Relaxed structures: I4/mcm TiSb2(101) on R-3m Ba3V2O8(01-15)

2 cells of TiSb2(101) on 1 of Ba3V2O8(01-15), with [1-1-1] along [2-1-10]; the film is strained by +4.6% and +1.8% in the plane and −2.2% along its normal. The learned potential PET-MAD placed the film on the substrate, for up to three pairs of terminations. DFT then relaxed up to 6 Å on each side of the interface, with the rest of the substrate held and the rest of the film rigid, and the same atoms of each slab alone.

The interface (18 Ba, 48 O, 24 Sb, 12 Ti and 12 V atoms), relaxed in r2SCAN+rVV10:
114
Lattice="5.7508 0 0 -2.8754 10.9198 0 0 0 44.8" pbc="T T F"
O 0.005 1.685 6.777
O 1.44 4.971 6.961
O 4.306 4.975 6.961
O 2.87 9.807 7.313
Ba 2.873 2.95 7.849
V -0.002 5.225 7.803
V 0 0.516 7.943
Ba 2.875 7.049 7.878
Ba 0.002 9.553 7.985
O 0.001 6.923 8.224
O 1.432 0.756 8.897
O 4.321 0.764 8.896
O -0.006 4.279 9.232
O 2.874 5.631 10.01
O -1.469 8.738 10.044
O 1.464 8.743 10.05
O 2.873 2.865 10.55
Ba 0 2.405 10.986
V 2.875 8.971 10.996
Ba -0.003 6.66 11.069
Ba 2.877 0.108 11.232
V 2.875 4.448 11.228
O 2.876 10.573 11.605
O 1.476 4.647 12.196
O 4.274 4.647 12.196
O 2.875 7.875 12.287
O 0 9.305 13.169
O 1.476 1.613 13.26
O 4.274 1.613 13.26
O 0 6.591 13.858
V 2.875 1.847 14.228
Ba 2.875 6.184 14.265
Ba 2.875 10.482 14.346
Ba 0 3.862 14.427
V 0 8.198 14.464
O 2.875 3.454 14.835
O -1.399 8.433 15.432
O 1.399 8.433 15.432
O 2.875 0.741 15.523
O 0 2.171 16.405
O -1.399 5.398 16.496
O 1.399 5.398 16.496
O 2.875 10.376 17.094
V 0 5.633 17.464
Ba 0 9.969 17.501
Ba 2.875 3.348 17.582
V 0 1.064 17.7
Ba 2.875 7.647 17.663
O 0 7.24 18.07
O 1.399 1.299 18.668
O 4.352 1.299 18.668
O 0 4.526 18.759
O 2.875 5.956 19.641
O -1.476 9.184 19.732
O 1.476 9.184 19.732
O 2.859 3.248 20.331
V 2.881 9.41 20.692
Ba 0.001 2.847 20.765
Ba -0.012 7.114 20.795
Ba 2.869 0.51 20.902
V 2.867 4.851 20.939
O 0.042 0.087 21.346
O 1.474 5.067 21.919
O 4.255 5.072 21.919
O 2.945 8.235 21.903
O 0.409 9.681 22.815
O 4.195 2.17 22.918
O 1.371 2.171 23.116
O -0.017 6.999 23.533
Ba 2.839 6.694 23.922
V 2.851 2.374 23.964
Ba 5.514 0.003 24.063
V 0.003 8.629 24.09
Ba -0.052 4.323 24.24
O -1.533 8.985 24.639
O 2.967 3.868 24.844
O 3.021 1.203 25.184
O 1.335 8.689 25.268
Ti 2.887 2.528 26.87
Sb 0.059 1.917 26.951
Sb -1.438 7.118 26.971
Ti 1.335 8.208 27.177
Sb 1.42 5.346 27.501
Sb -0.1 10.649 27.75
Sb 4.401 4.667 28.608
Sb 2.97 10.046 28.775
Ti 4.285 1.604 29.315
Ti 2.857 7.071 29.379
Sb 1.464 2.431 29.711
Sb -0.011 7.927 29.745
Sb 1.539 5.074 31.033
Sb 0.132 10.549 31.072
Ti 0.096 0.452 31.434
Ti -1.343 5.899 31.427
Sb 4.267 2.959 31.842
Sb 2.829 8.419 31.842
Sb 1.757 2.2 33.169
Sb 0.32 7.66 33.169
Ti 0.171 4.729 33.591
Ti -1.267 10.188 33.591
Sb 4.5 0.12 33.981
Sb 3.063 5.58 33.981
Sb 4.602 2.74 35.257
Sb 3.164 8.2 35.257
Ti 1.759 3.548 35.638
Ti 0.321 9.008 35.638
Sb 1.612 0.477 36.348
Sb 0.174 5.937 36.348
Sb 3.137 5.337 37.566
Sb 1.699 10.797 37.566
Ti 3.171 2.489 37.681
Ti 1.733 7.949 37.681
Sb 0.359 3.108 38.072
Sb -1.079 8.568 38.072

The strained slab of I4/mcm TiSb2(101) alone (24 Sb and 12 Ti atoms), relaxed in r2SCAN+rVV10:
36
Lattice="5.7508 0 0 -2.8754 10.9198 0 0 0 25.6" pbc="T T F"
Sb -0.117 1.976 7.186
Sb -1.555 7.436 7.186
Ti 2.883 2.63 7.596
Ti 1.446 8.09 7.596
Sb 1.48 5.274 7.767
Sb 0.042 10.734 7.767
Sb 4.481 4.67 8.901
Sb 3.043 10.13 8.901
Ti 4.315 1.599 9.669
Ti 2.877 7.059 9.669
Sb 1.451 2.412 10.024
Sb 0.013 7.871 10.024
Sb 1.577 5.054 11.332
Sb 0.139 10.514 11.332
Ti 0.152 0.42 11.722
Ti -1.285 5.88 11.722
Sb 4.321 2.944 12.142
Sb 2.883 8.404 12.142
Sb 1.811 2.185 13.469
Sb 0.373 7.644 13.469
Ti 0.224 4.713 13.89
Ti -1.213 10.173 13.89
Sb 4.554 0.105 14.28
Sb 3.116 5.565 14.28
Sb 4.656 2.725 15.556
Sb 3.218 8.185 15.556
Ti 1.813 3.533 15.937
Ti 0.375 8.993 15.937
Sb 1.665 0.462 16.648
Sb 0.228 5.922 16.648
Sb 3.19 5.322 17.865
Sb 1.753 10.782 17.865
Ti 3.225 2.474 17.98
Ti 1.787 7.934 17.98
Sb 0.413 3.093 18.372
Sb -1.025 8.553 18.372
